Relaxed structures from a DFT study of the gas-phase addition MoOF4 + BH3 → MoH(BH2O)F4

They can include metastable forms and fragments. Learned potentials proposed many of the starting structures.

A free molecule (1 B, 4 F, 3 H, 1 Mo and 1 O atoms, singlet), relaxed in ωB97X-D3(BJ):
10
pbc="F F F"
Mo -0.468 0.931 -0.084
B 1.057 -1.728 0.092
H 1.814 -2.263 0.851
H 0.603 -2.255 -0.884
O 0.708 -0.442 0.362
F -1.3 -0.371 -1.088
F -0.987 2.155 1.179
F -1.269 2.003 -1.337
F 1.11 1.871 -0.186
H -1.269 0.099 1.093

An intermediate (1 B, 4 F, 3 H, 1 Mo and 1 O atoms, singlet), relaxed in ωB97X-D3(BJ):
10
pbc="F F F"
Mo -0.639 0.684 0.07
F -1.48 2.065 0.902
F -1.464 0.426 -1.555
F 0.444 1.852 -0.83
F -1.878 -0.492 0.722
O 0.631 0.102 1.092
B 1.109 -1.012 0.14
H 2.187 -0.75 -0.309
H 0.246 -0.784 -0.816
H 0.842 -2.091 0.585
